Relaxed structures from a DFT study of interstitial H in amorphous In-Ga oxide (In:Ga = 2:1)

They can include metastable forms and reference structures, such as a clean host or a free molecule. Learned potentials proposed many of the starting structures, and made any amorphous part.

A periodic cell (Ga24HIn48O108, charge +1), relaxed in r2SCAN:
181
Lattice="13.1454 0 0 0 13.1454 0 0 0 13.1454" pbc="T T T"
In 7.608 0.741 0.158
Ga 10.74 2.619 0.155
Ga 4.798 2.722 0.189
O 11.89 6.082 0.284
O 3.277 11.772 0.444
O 4.616 6.526 0.487
O 9.654 8.184 0.494
In 11.903 12.707 0.546
O 11.326 10.656 0.712
O 9.173 12.62 0.691
O 5.88 12.774 0.746
O 6.953 5.131 0.819
O 2.266 8.697 0.821
O 7.215 9.943 0.909
O 0.538 0.888 1.017
O 3.735 1.258 0.99
O 9.071 2.118 1.006
O 1.461 5.754 0.995
In 9.21 10.535 1.047
O 6.358 2.286 1.083
In 7.947 7.005 1.099
O 3.832 3.955 1.298
In 13.018 4.509 1.436
In 5.382 10.913 1.477
O 0.995 10.927 1.785
O 11.447 3.075 1.939
In 10.925 7.004 1.871
In 2.229 12.987 1.863
In 7.835 3.638 2.026
Ga 12.544 9.921 1.959
O 12.826 8.077 2.06
O 4.407 9.308 2.322
O 9.241 5.607 2.407
In 5.265 5.673 2.367
In 5.318 0.939 2.506
O 11.432 0.031 2.602
In 9.274 0.588 2.606
O 6.724 7.236 2.74
Ga 2.909 3.617 2.844
In 2.4 9.569 2.809
In 12.866 1.651 2.887
O 1.104 3.347 2.904
O 9.292 11.375 3.024
O 12.158 5.608 3.137
O 3.98 12.454 3.1
O 6.239 4.092 3.309
O 9.983 8.157 3.326
O 7.169 0.68 3.438
O 8.982 2.76 3.62
O 11.9 10.274 3.641
O 6.178 10.999 3.627
In 10.567 4.114 3.705
O 3.639 5.091 3.706
Ga 0.29 6.901 3.716
O 1.35 0.451 3.763
O 3.948 2.272 3.767
O 1.879 7.897 3.901
In 5.693 8.749 3.965
Ga 10.895 11.829 4.07
In 8.553 6.894 4.281
O 1.555 10.653 4.541
O 12.006 2.629 4.605
In 8.046 10.849 4.585
Ga 4.636 11.537 4.587
O 9.692 0.234 4.729
Ga 10.895 8.989 4.723
O 4.765 7.12 4.838
O 1.235 5.679 4.865
O 7.617 8.762 4.875
In 5.127 3.783 5.004
Ga 0.789 12.244 4.967
In 8.002 1.601 5.142
Ga 2.977 6.495 5.065
O 12.444 7.827 5.105
O 4.236 9.869 5.174
O 9.876 5.307 5.307
In 3.028 1.234 5.355
In 0.367 3.899 5.387
O 12.164 12.501 5.377
O 7.219 5.855 5.454
O 10.108 10.602 5.451
In 1.05 9.029 5.771
In 11.151 1.146 6.01
O 4.244 12.685 5.985
O 6.839 3.095 6.1
O 9.896 7.978 6.081
O 1.849 2.791 6.311
O 4.128 5.23 6.344
Ga 5.726 6.423 6.374
O 1.64 13.06 6.435
In 11.324 6.503 6.474
O 2.505 7.718 6.528
O 7.352 10.765 6.53
O 4.437 2.35 6.596
O 9.531 2.455 6.677
In 8.273 4.534 6.723
O 12.309 4.75 6.844
O 7.324 0.604 6.961
O 12.619 9.918 7.032
In 8.244 8.921 7.076
In 4.003 9.115 7.126
O 5.908 8.102 7.213
In 10.925 11.136 7.336
O 2.143 10.383 7.444
Ga 3.074 12.026 7.399
O 12.378 1.952 7.455
Ga 6.011 2.096 7.648
In 3.178 3.945 7.678
In 6.452 11.997 7.82
O 10.341 13.106 7.849
O 6.524 5.407 7.861
In 1.077 1.364 8.046
Ga 8.863 1.277 8.053
In 11.241 3.55 8.224
O 4.593 11.071 8.172
O 9.505 4.796 8.414
O 9.45 10.184 8.445
O 11.267 6.947 8.547
Ga 0.638 10.057 8.486
O 8.209 7.607 8.75
O 2.669 0.056 8.804
O 7.495 2.424 8.776
H 4.407 0.436 8.943
O 5.384 0.613 8.883
O 4.771 3.325 9.042
O 2.145 5.438 8.973
O 2.009 2.884 9.119
Ga 9.563 6.482 9.186
O 3.964 8.535 9.204
In 6.138 7.715 9.267
O 0.739 8.391 9.252
O 10.041 2.055 9.449
Ga 5.948 4.682 9.415
O 12.977 11.332 9.489
O 7.592 12.234 9.595
In 2.475 7.28 9.789
O 12.369 3.992 9.918
Ga 12.357 7.569 9.892
Ga 1.004 4.406 10.001
Ga 8.939 10.979 10.025
In 11.227 0.497 10.133
O 0.096 1.011 10.117
O 6.383 9.62 10.066
O 5.168 6.196 10.267
In 4.394 10.385 10.299
In 1.448 12.504 10.457
Ga 6.325 0.25 10.556
In 8.532 3.002 10.623
In 3.508 2.547 10.651
O 7.209 4.528 10.729
O 10.456 11.843 10.736
O 11.174 8.72 10.754
O 2.419 10.705 10.833
O 0.049 6.311 10.987
O 9.885 6.423 11.006
O 7.726 1.171 11.332
In 12.027 10.517 11.331
O 5.138 12.142 11.259
O 8.822 9.838 11.55
O 1.846 3.726 11.579
In 11.49 5.04 11.599
O 2.45 0.852 11.659
O 5.033 1.507 11.75
Ga 9.672 8.13 11.735
O 2.644 7.084 11.87
O 9.912 3.704 12.042
O 4.566 4.051 11.984
In 0.562 1.862 12.146
In 6.105 5.648 12.126
In 6.805 9.38 12.083
O 7.386 7.379 12.231
O 0.175 11.985 12.223
O 11.424 1.099 12.365
O 0.157 9.206 12.365
O 4.722 9.459 12.427
Ga 4.162 -0.001 12.603
O 12.54 3.472 12.787
In 2.945 5.141 12.835
In 1.74 10.484 12.842
In 0.58 7.338 13.055
Ga 3.77 8.078 13.136

A periodic cell (Ga24HIn48O108, charge +1), relaxed in HSE06:
181
Lattice="13.1454 0 0 0 13.1454 0 0 0 13.1454" pbc="T T T"
In 7.561 0.79 0.165
Ga 10.733 2.622 0.175
Ga 4.782 2.73 0.198
O 11.862 6.055 0.292
O 4.601 6.516 0.452
O 9.638 8.172 0.501
O 3.263 11.793 0.463
In 12.012 12.694 0.593
O 11.296 10.69 0.718
O 9.058 12.646 0.732
O 6.949 5.131 0.823
O 2.294 8.691 0.796
O 5.853 12.788 0.76
O 1.435 5.753 0.932
O 7.211 9.974 0.895
O 0.574 0.898 1.024
O 3.737 1.273 1.015
O 9.052 2.152 1.011
O 6.341 2.31 1.097
In 7.933 7.004 1.113
In 9.191 10.584 1.052
O 3.817 3.967 1.293
In 13.012 4.515 1.427
In 5.432 10.946 1.552
O 0.975 10.905 1.776
O 11.452 3.083 1.942
In 10.909 6.993 1.869
Ga 12.523 9.897 1.923
In 2.266 13.014 1.877
In 7.822 3.653 2.05
O 12.802 8.06 2.053
In 5.248 5.674 2.335
O 9.215 5.63 2.415
O 4.394 9.398 2.395
In 5.316 0.972 2.522
O 11.44 0.053 2.579
In 9.272 0.603 2.583
O 6.676 7.248 2.722
O 1.11 3.351 2.844
Ga 2.905 3.642 2.846
In 2.371 9.548 2.778
In 12.881 1.671 2.89
O 9.293 11.362 3.033
O 12.146 5.609 3.13
O 4.007 12.498 3.134
O 6.217 4.116 3.306
O 9.982 8.135 3.336
O 7.175 0.74 3.414
O 8.984 2.806 3.624
O 11.89 10.266 3.61
O 1.361 0.458 3.743
In 10.582 4.119 3.716
O 3.632 5.129 3.681
Ga 0.27 6.894 3.728
O 6.203 11.027 3.663
O 3.938 2.304 3.79
O 1.855 7.895 3.891
In 5.673 8.742 3.993
Ga 10.905 11.834 4.04
In 8.55 6.891 4.282
O 1.564 10.652 4.531
O 12.034 2.651 4.606
In 8.065 10.808 4.593
Ga 4.643 11.544 4.602
O 9.709 0.27 4.674
Ga 10.898 8.99 4.705
O 1.224 5.662 4.86
O 4.747 7.133 4.879
O 7.602 8.746 4.876
Ga 0.807 12.252 4.947
In 5.139 3.788 5.004
In 8.029 1.603 5.122
Ga 2.964 6.495 5.058
O 12.44 7.83 5.118
O 4.29 9.889 5.232
O 9.878 5.316 5.307
O 12.181 12.525 5.313
In 3.045 1.244 5.371
O 10.124 10.606 5.429
In 0.363 3.904 5.454
O 7.227 5.863 5.462
In 1.042 9.046 5.757
In 11.163 1.138 5.992
O 4.236 12.69 5.996
O 6.862 3.081 6.071
O 9.896 7.993 6.077
O 1.867 2.797 6.32
O 4.127 5.205 6.331
Ga 5.726 6.409 6.382
O 1.647 13.072 6.418
In 11.305 6.512 6.478
O 2.481 7.731 6.511
O 4.467 2.35 6.601
O 7.402 10.745 6.55
O 9.545 2.453 6.668
In 8.278 4.526 6.71
O 7.311 0.584 6.929
O 12.282 4.763 6.859
O 12.623 9.964 7.025
In 8.257 8.9 7.089
In 3.989 9.099 7.138
O 5.883 8.075 7.238
In 10.893 11.128 7.317
O 12.397 1.964 7.432
O 2.145 10.383 7.443
Ga 3.075 12.021 7.401
Ga 6.055 2.055 7.607
In 3.211 3.922 7.682
O 10.298 13.089 7.696
O 6.521 5.346 7.836
In 6.463 11.971 7.81
Ga 8.89 1.242 8.016
In 1.069 1.347 8.049
In 11.239 3.531 8.225
O 4.599 11.074 8.184
O 9.508 4.78 8.407
O 11.235 6.964 8.541
Ga 0.636 10.063 8.478
O 9.468 10.163 8.455
O 8.188 7.573 8.732
O 2.633 0.041 8.799
O 7.522 2.376 8.754
H 4.438 0.425 8.939
O 5.404 0.604 8.883
O 2.143 5.417 8.968
O 2.024 2.855 9.108
O 4.761 3.328 9.067
Ga 9.548 6.464 9.19
O 0.709 8.392 9.242
O 3.931 8.526 9.208
In 6.126 7.727 9.276
O 10.057 1.998 9.443
Ga 5.962 4.668 9.411
O 13.027 11.318 9.527
O 7.6 12.207 9.581
In 2.43 7.274 9.755
O 12.379 4.019 9.898
Ga 12.319 7.581 9.886
Ga 1.027 4.337 9.963
Ga 8.955 10.967 10.025
O 6.367 9.607 10.079
O 0.086 1.023 10.178
In 11.224 0.553 10.334
O 5.221 6.188 10.264
In 4.392 10.378 10.309
Ga 6.346 0.213 10.544
In 1.459 12.511 10.476
In 8.534 2.965 10.598
In 3.533 2.539 10.658
O 7.209 4.477 10.732
O 10.478 11.842 10.71
O 11.176 8.745 10.774
O 2.438 10.726 10.87
O 9.892 6.437 11.002
O 13.137 6.359 11.012
O 7.719 1.153 11.334
In 12.052 10.525 11.328
O 5.146 12.14 11.263
O 8.806 9.827 11.54
O 1.858 3.716 11.562
In 11.497 5.032 11.597
O 2.465 0.863 11.658
O 5.033 1.507 11.781
O 2.623 7.064 11.824
Ga 9.683 8.137 11.752
O 9.949 3.654 11.986
O 4.561 4.051 11.989
In 6.123 5.626 12.122
In 6.797 9.365 12.092
In 0.621 1.883 12.176
O 0.187 11.983 12.229
O 7.367 7.371 12.258
O 0.133 9.232 12.442
O 4.719 9.422 12.382
O 11.396 1.066 12.451
Ga 4.193 13.136 12.629
O 12.547 3.451 12.786
In 2.941 5.141 12.818
In 1.754 10.485 12.858
In 0.548 7.331 13.026
Ga 3.752 8.049 13.056

A periodic cell (Ga24In48O108), relaxed in r2SCAN:
180
Lattice="13.1454 0 0 0 13.1454 0 0 0 13.1454" pbc="T T T"
In 7.582 0.729 0.099
Ga 10.737 2.605 0.132
Ga 4.788 2.695 0.177
O 11.889 6.054 0.277
O 4.62 6.501 0.487
O 9.673 8.16 0.489
O 3.297 11.737 0.476
In 11.916 12.697 0.534
O 11.315 10.65 0.702
O 9.125 12.6 0.677
O 6.958 5.119 0.825
O 2.273 8.668 0.814
O 5.884 12.736 0.765
O 1.469 5.721 0.948
O 7.237 9.883 0.9
O 0.542 0.878 0.986
O 3.737 1.223 0.993
O 9.058 2.102 0.968
O 6.353 2.259 1.078
In 7.96 6.991 1.105
In 9.208 10.524 1.05
O 3.826 3.928 1.277
In 13.023 4.491 1.415
In 5.383 10.838 1.397
O 0.992 10.906 1.771
O 11.442 3.067 1.913
In 10.932 6.981 1.868
Ga 12.542 9.899 1.934
In 2.237 12.985 1.858
In 7.834 3.615 2.009
O 12.828 8.056 2.057
O 4.404 9.289 2.331
O 9.25 5.591 2.398
In 5.273 5.675 2.373
In 5.33 0.898 2.502
O 11.422 0.022 2.573
In 9.258 0.569 2.575
O 6.74 7.232 2.747
Ga 2.917 3.603 2.832
In 2.399 9.549 2.799
In 12.861 1.644 2.857
O 1.111 3.333 2.873
O 9.284 11.369 3.023
O 12.167 5.589 3.125
O 3.936 12.525 3.202
O 6.255 4.094 3.302
O 9.982 8.14 3.317
O 7.18 0.664 3.446
O 8.995 2.742 3.59
O 11.885 10.264 3.613
O 6.17 10.994 3.6
O 1.31 0.437 3.708
In 10.568 4.107 3.698
O 3.641 5.085 3.684
Ga 0.291 6.883 3.715
O 3.97 2.276 3.756
O 1.885 7.873 3.889
In 5.702 8.753 3.966
Ga 10.898 11.826 4.057
In 8.557 6.888 4.295
O 1.547 10.623 4.509
O 12.016 2.627 4.575
In 8.032 10.878 4.595
Ga 4.657 11.531 4.601
O 9.726 0.233 4.704
Ga 10.889 8.985 4.71
O 4.775 7.105 4.806
O 1.242 5.659 4.853
O 7.625 8.777 4.876
Ga 0.818 12.233 4.927
In 5.157 3.765 5
Ga 2.983 6.481 5.044
In 8.032 1.606 5.131
O 12.445 7.82 5.092
O 4.236 9.861 5.17
In 3.109 1.202 5.344
O 9.874 5.301 5.295
In 0.384 3.873 5.385
O 10.113 10.603 5.446
O 12.192 12.48 5.362
O 7.226 5.843 5.47
In 1.061 9.017 5.764
In 11.19 1.133 5.983
O 4.352 12.667 6.04
O 6.857 3.077 6.089
O 9.891 7.976 6.068
O 1.885 2.77 6.273
O 4.142 5.221 6.325
Ga 5.723 6.423 6.358
O 1.722 13.044 6.353
In 11.317 6.495 6.458
O 2.518 7.703 6.512
O 7.32 10.793 6.536
O 4.471 2.348 6.583
O 9.623 2.485 6.658
In 8.253 4.511 6.765
O 12.328 4.758 6.821
O 7.484 0.599 6.939
O 12.639 9.899 7.023
In 8.243 8.952 7.069
In 4.002 9.118 7.129
O 5.905 8.102 7.19
In 10.958 11.134 7.326
O 12.432 1.98 7.394
O 2.151 10.383 7.42
Ga 3.128 12.033 7.441
In 3.208 3.907 7.644
Ga 6.012 2.062 7.727
In 6.415 12.083 7.801
O 6.512 5.444 7.884
O 10.428 13.112 7.852
In 1.082 1.313 8.005
Ga 8.917 1.316 8.017
In 11.258 3.546 8.186
O 4.595 11.031 8.191
O 9.552 4.834 8.382
O 9.495 10.16 8.427
O 11.29 6.974 8.524
Ga 0.662 10.043 8.475
O 7.591 2.584 8.674
O 8.219 7.618 8.733
O 5.511 0.616 8.84
O 2.506 13.123 8.795
O 4.797 3.31 9.029
O 2.165 5.391 8.955
O 2.045 2.823 9.078
Ga 9.588 6.511 9.164
In 6.137 7.671 9.235
O 0.767 8.376 9.244
O 3.961 8.508 9.199
O 10.071 2.053 9.434
Ga 5.955 4.67 9.426
O 12.963 11.281 9.493
O 7.609 12.146 9.594
In 2.488 7.237 9.772
O 12.401 3.998 9.876
Ga 12.378 7.566 9.88
Ga 1.054 4.303 9.953
Ga 8.957 10.944 10.008
In 11.223 0.472 10.128
O 0.083 1.003 10.13
O 6.364 9.555 10.075
O 5.164 6.179 10.277
In 4.409 10.38 10.291
Ga 6.323 0.215 10.463
In 1.42 12.462 10.464
In 3.556 2.411 10.58
In 8.541 2.995 10.597
O 7.219 4.522 10.736
O 10.46 11.82 10.744
O 11.189 8.7 10.751
O 2.434 10.674 10.856
O 0.05 6.329 11
O 9.903 6.407 10.983
O 7.715 1.163 11.273
In 12.02 10.493 11.341
O 5.179 12.106 11.282
O 1.879 3.652 11.541
O 8.839 9.796 11.53
In 11.519 5.024 11.572
O 2.468 0.789 11.654
Ga 9.694 8.1 11.735
O 5.043 1.476 11.777
O 2.663 7.061 11.855
O 9.932 3.694 12.009
O 4.58 4.019 11.961
In 0.584 1.842 12.128
In 6.104 5.621 12.133
In 6.828 9.336 12.065
O 7.401 7.34 12.236
O 0.177 11.957 12.224
O 11.403 1.076 12.361
O 0.139 9.199 12.412
O 4.752 9.457 12.492
Ga 4.179 13.104 12.6
O 12.553 3.452 12.761
In 2.953 5.097 12.794
In 1.748 10.461 12.85
In 0.582 7.311 13.033
Ga 3.777 8.048 13.129

A periodic cell (Ga24HIn48O108, charge -1), relaxed in r2SCAN:
181
Lattice="13.1454 0 0 0 13.1454 0 0 0 13.1454" pbc="T T T"
In 7.517 0.796 0.11
Ga 4.786 2.804 0.073
Ga 10.741 2.614 0.153
O 11.875 5.985 0.301
O 4.684 6.635 0.48
O 9.673 8.116 0.478
O 11.214 10.753 0.637
O 3.298 11.774 0.588
In 12.025 12.728 0.616
O 7.102 5.39 0.843
O 2.3 8.711 0.82
O 9.015 12.71 0.791
O 5.804 12.787 0.834
O 9.033 2.207 0.949
O 1.495 5.716 0.934
O 0.601 0.922 1.007
O 3.698 1.305 1.031
O 6.34 2.369 1.04
In 7.72 7.501 1.069
O 7.294 9.709 1.061
In 9.165 10.654 1.068
O 3.846 4.006 1.271
In 13.037 4.488 1.427
In 5.415 10.828 1.381
Ga 12.519 9.795 1.717
O 0.941 10.943 1.803
O 11.458 3.049 1.938
In 10.83 6.86 1.86
In 2.275 13.057 1.942
In 7.914 3.764 1.977
O 12.783 7.954 2.089
In 5.309 5.683 2.283
O 4.375 9.386 2.418
In 5.318 1.072 2.511
O 11.435 0.046 2.604
In 9.248 0.677 2.603
O 9.304 5.44 2.572
Ga 2.93 3.736 2.833
O 6.683 7.268 2.835
In 2.348 9.589 2.814
In 12.863 1.681 2.882
O 1.135 3.376 2.92
O 9.272 11.371 3.033
O 12.173 5.542 3.172
O 6.283 4.124 3.254
O 9.911 8.07 3.29
O 11.836 10.201 3.443
O 7.128 0.713 3.466
O 3.891 12.806 3.471
O 8.999 2.712 3.597
O 6.163 11.051 3.608
O 3.685 5.229 3.657
Ga 0.265 6.9 3.697
O 1.277 0.477 3.754
O 3.974 2.435 3.782
In 10.565 4.093 3.777
O 1.861 7.919 3.918
In 5.667 8.797 4.036
Ga 10.921 11.787 3.988
In 8.509 6.842 4.307
O 1.544 10.649 4.548
O 12.027 2.619 4.617
Ga 10.869 8.951 4.621
In 8.043 10.888 4.6
O 9.692 0.21 4.692
Ga 4.708 11.611 4.65
O 1.261 5.689 4.846
O 7.611 8.79 4.899
In 5.206 3.857 4.989
O 4.731 7.237 5.005
Ga 0.819 12.255 4.956
In 8.014 1.617 5.143
Ga 2.978 6.529 5.07
O 12.421 7.823 5.088
O 4.257 9.959 5.25
In 3.179 1.194 5.297
In 0.417 3.894 5.355
O 9.834 5.271 5.399
O 10.15 10.567 5.383
O 12.184 12.441 5.356
O 7.167 5.824 5.495
In 1.03 9.025 5.775
In 11.152 1.104 5.973
O 9.877 7.964 6.041
O 6.855 3.108 6.09
O 4.45 12.686 6.164
O 1.878 2.752 6.289
O 4.134 5.22 6.33
O 1.774 13.047 6.381
Ga 5.722 6.446 6.456
In 11.304 6.492 6.461
O 7.373 10.829 6.547
O 4.483 2.335 6.58
O 2.471 7.728 6.563
O 9.592 2.461 6.651
In 8.248 4.509 6.821
O 12.332 4.743 6.801
O 7.366 0.64 6.953
O 12.644 9.895 7.049
In 8.242 8.94 7.066
In 4.003 9.105 7.154
O 5.944 8.135 7.278
In 10.952 11.131 7.256
O 12.395 1.908 7.43
O 2.143 10.41 7.479
Ga 3.133 12.031 7.459
Ga 6.054 2.093 7.707
In 3.249 3.881 7.65
In 6.331 12.096 7.734
O 10.321 13.078 7.697
O 6.496 5.416 7.926
In 1.087 1.337 7.964
Ga 8.925 1.261 8.013
In 11.297 3.533 8.2
O 4.572 11.045 8.239
O 9.568 4.781 8.445
O 9.542 10.129 8.392
O 11.295 6.95 8.534
Ga 0.651 10.014 8.511
O 7.636 2.556 8.669
O 8.248 7.602 8.742
O 2.574 0.029 8.855
O 5.478 0.683 8.96
O 4.855 3.273 8.997
O 2.206 5.336 8.965
O 2.15 2.722 9.106
Ga 9.594 6.474 9.186
O 3.94 8.53 9.223
In 6.198 7.736 9.332
O 0.784 8.342 9.258
O 10.1 2.02 9.425
Ga 5.897 4.686 9.5
O 7.659 12.174 9.462
O 12.966 11.228 9.564
In 2.513 7.198 9.761
O 12.507 4.004 9.854
Ga 12.389 7.541 9.883
Ga 9.017 10.972 9.936
Ga 1.189 4.18 9.987
O 6.336 9.668 10.011
In 3.786 1.618 10.069
O 0.118 1.029 10.212
O 5.161 6.241 10.28
In 4.351 10.38 10.32
In 11.242 0.584 10.354
Ga 6.454 0.059 10.498
In 1.355 12.418 10.488
In 8.549 3.022 10.561
O 7.278 4.603 10.705
O 10.479 11.87 10.692
O 11.28 8.657 10.838
O 2.373 10.623 10.93
O 9.929 6.378 10.993
O 0.056 6.38 11.074
O 4.977 12.236 11.17
O 7.721 1.176 11.269
O 8.984 9.784 11.423
In 11.925 10.494 11.458
O 2.503 0.677 11.645
O 1.88 3.712 11.635
In 11.586 4.992 11.563
Ga 9.668 8.064 11.727
O 5.002 1.54 11.816
O 9.999 3.654 11.939
O 2.671 7.144 11.855
O 4.749 4.227 12.014
In 6.928 9.76 11.99
In 6.226 5.757 12.132
O 7.357 7.613 12.112
In 0.789 1.922 12.17
H 7.218 11.583 12.168
O 0.158 11.939 12.252
O 11.318 1.028 12.463
O 4.81 9.578 12.553
Ga 4.172 0.016 12.683
In 3.018 5.16 12.744
O 12.564 3.396 12.783
O 13.108 9.271 12.85
In 1.736 10.512 12.93
In 0.565 7.302 13.069
Ga 3.806 8.137 13.099

A periodic cell (Ga24HIn48O108, charge -1), relaxed in HSE06:
181
Lattice="13.1454 0 0 0 13.1454 0 0 0 13.1454" pbc="T T T"
In 7.48 0.844 0.133
Ga 4.766 2.811 0.088
Ga 10.726 2.618 0.169
O 11.864 5.965 0.294
O 4.644 6.622 0.497
O 9.665 8.038 0.45
O 11.175 10.768 0.635
O 3.272 11.793 0.595
In 12.058 12.72 0.635
O 2.303 8.721 0.805
O 5.791 12.775 0.844
O 7.079 5.391 0.854
O 1.464 5.725 0.902
O 8.936 12.761 0.851
O 0.609 0.93 0.997
O 9.005 2.257 0.962
O 3.703 1.296 1.05
O 6.311 2.377 1.067
In 7.712 7.497 1.054
O 7.323 9.712 1.068
In 9.132 10.732 1.096
O 3.807 3.993 1.264
In 13.03 4.486 1.419
In 5.424 10.806 1.358
Ga 12.491 9.789 1.7
O 0.916 10.923 1.798
O 11.456 3.051 1.944
In 10.817 6.841 1.851
In 2.285 13.079 1.941
In 7.894 3.789 2.004
O 12.752 7.949 2.081
In 5.296 5.713 2.296
In 5.315 1.057 2.519
O 4.355 9.453 2.466
O 11.43 0.06 2.591
In 9.248 0.731 2.614
O 9.297 5.439 2.58
Ga 2.924 3.741 2.839
O 6.673 7.295 2.816
In 2.322 9.584 2.794
In 12.864 1.69 2.878
O 1.131 3.376 2.893
O 9.263 11.379 3.06
O 12.165 5.541 3.157
O 6.266 4.165 3.267
O 9.911 8.055 3.284
O 11.815 10.206 3.425
O 7.124 0.76 3.474
O 3.893 12.834 3.512
O 8.995 2.737 3.612
O 3.663 5.248 3.633
O 6.175 11.058 3.626
O 1.26 0.463 3.717
Ga 0.247 6.902 3.689
O 3.974 2.45 3.797
In 10.568 4.098 3.775
O 1.84 7.919 3.896
In 5.656 8.801 4.048
Ga 10.918 11.801 3.978
In 8.508 6.85 4.294
O 1.543 10.644 4.542
O 12.047 2.632 4.619
Ga 10.867 8.953 4.599
In 8.04 10.859 4.607
O 9.711 0.249 4.673
Ga 4.715 11.606 4.657
O 1.25 5.689 4.835
O 7.601 8.781 4.908
Ga 0.829 12.259 4.937
In 5.219 3.842 4.995
Ga 2.97 6.54 5.035
O 4.732 7.22 4.981
O 12.418 7.828 5.086
In 8.027 1.615 5.153
In 3.225 1.188 5.303
O 4.295 9.963 5.29
O 12.195 12.455 5.33
In 0.422 3.904 5.374
O 9.844 5.276 5.388
O 10.155 10.568 5.372
O 7.187 5.844 5.494
In 1.022 9.03 5.76
In 11.169 1.108 5.969
O 9.884 7.966 6.026
O 6.877 3.105 6.09
O 4.467 12.676 6.179
O 1.897 2.767 6.291
O 4.152 5.199 6.313
O 1.803 13.062 6.346
Ga 5.723 6.435 6.443
In 11.3 6.49 6.449
O 2.468 7.745 6.525
O 4.506 2.33 6.584
O 7.397 10.815 6.562
O 9.612 2.458 6.657
In 8.261 4.521 6.795
O 12.32 4.74 6.797
O 7.367 0.633 6.955
O 12.663 9.93 7.043
In 8.268 8.932 7.06
In 3.988 9.102 7.17
In 10.948 11.13 7.231
O 5.9 8.104 7.287
O 12.413 1.894 7.443
O 2.155 10.42 7.481
Ga 3.146 12.032 7.464
O 10.309 13.065 7.63
Ga 6.075 2.077 7.714
In 3.28 3.882 7.655
In 6.343 12.081 7.732
In 1.124 1.357 7.913
O 6.514 5.38 7.899
Ga 8.948 1.25 8.002
In 11.303 3.522 8.199
O 4.581 11.054 8.258
O 9.583 4.786 8.411
O 9.563 10.125 8.376
O 11.29 6.969 8.511
Ga 0.664 10.017 8.507
O 7.654 2.515 8.684
O 8.236 7.588 8.71
O 2.548 0.034 8.841
O 5.484 0.675 8.973
O 4.869 3.267 8.998
O 2.22 5.331 8.966
O 2.168 2.714 9.099
Ga 9.596 6.474 9.163
O 0.785 8.333 9.232
O 3.911 8.536 9.232
In 6.192 7.737 9.325
O 10.112 1.988 9.433
Ga 5.934 4.675 9.484
O 7.657 12.137 9.466
O 13.011 11.214 9.591
O 12.517 4.024 9.837
In 2.501 7.194 9.76
Ga 12.391 7.537 9.86
Ga 9.037 10.953 9.925
Ga 1.2 4.165 9.973
O 6.3 9.642 10.036
In 3.807 1.617 10.074
O 0.1 1.036 10.306
O 5.201 6.224 10.258
In 4.35 10.388 10.327
Ga 6.468 0.033 10.495
In 11.233 0.606 10.452
In 1.357 12.439 10.499
In 8.549 2.985 10.567
O 7.273 4.553 10.727
O 10.496 11.862 10.674
O 11.321 8.672 10.834
O 9.953 6.387 10.961
O 2.395 10.659 10.961
O 0.034 6.395 11.076
O 5.001 12.231 11.192
O 7.711 1.153 11.291
O 8.972 9.722 11.361
In 11.949 10.508 11.445
O 2.523 0.687 11.634
O 1.87 3.727 11.632
In 11.595 4.976 11.56
Ga 9.742 8.063 11.721
O 4.99 1.549 11.836
O 2.677 7.14 11.84
O 10.02 3.627 11.91
O 4.729 4.234 12.031
In 6.94 9.725 11.989
In 6.212 5.732 12.135
O 7.267 7.594 12.142
In 0.826 1.939 12.186
H 7.248 11.526 12.203
O 0.158 11.935 12.265
O 11.233 0.993 12.535
O 4.823 9.577 12.599
Ga 4.178 0.014 12.691
O 12.558 3.373 12.788
In 3.006 5.168 12.754
O 13.095 9.276 12.863
In 1.729 10.518 12.94
In 0.536 7.304 13.061
Ga 3.8 8.13 13.085
